Relaxed crystal structures

Na2CdSnS4 (I-42m), relaxed in r2SCAN+rVV10:
{"group": "I-42m", "cell": {"a": 5.675, "c": 13.081}, "sites": [["Na", "4d", 0, 0.5, 0.25], ["Cd", "2a", 0, 0, 0], ["Sn", "2b", 0, 0, 0.5], ["S", "8i", 0.2616, 0.2616, 0.1112]]}

Tl2Cu2SnS4 (Ibam), relaxed in PBEsol:
{"group": "Ibam", "cell": {"a": 5.196, "b": 11.339, "c": 13.392}, "sites": [["Tl", "8j", 0.2403, 0.3784, 0], ["Cu", "8g", 0, 0.2707, 0.25], ["Sn", "4a", 0, 0, 0.25], ["S", "16k", 0.2377, 0.1322, 0.1419]]}

Li2SnS3 (C2/c), relaxed in r2SCAN+rVV10:
{"group": "C2/c", "cell": {"a": 6.389, "b": 11.075, "c": 12.367, "beta": 99.9}, "sites": [["Li", "4c", 0.25, 0.25, 0], ["Li", "4e", 0, 0.5828, 0.25], ["Li", "8f", 0.2447, 0.0848, 0.4999], ["Sn", "4e", 0, 0.2501, 0.25], ["Sn", "4e", 0, 0.9165, 0.25], ["S", "8f", 0.1131, 0.0828, 0.1298], ["S", "8f", 0.1335, 0.4088, 0.128], ["S", "8f", 0.1341, 0.2431, 0.6298]]}

Na2SnSe3 (P21/c), relaxed in PBEsol:
{"group": "P2_1/c", "cell": {"a": 7.16, "b": 16.227, "c": 6.104, "beta": 112.05}, "sites": [["Na", "4e", 0.0444, 0.167, 0.008], ["Na", "4e", 0.2637, 0.5232, 0.1813], ["Sn", "4e", 0.4535, 0.1658, 0.6202], ["Se", "4e", 0.0849, 0.145, 0.5289], ["Se", "4e", 0.3044, 0.5525, 0.6871], ["Se", "4e", 0.4845, 0.6809, 0.2704]]}
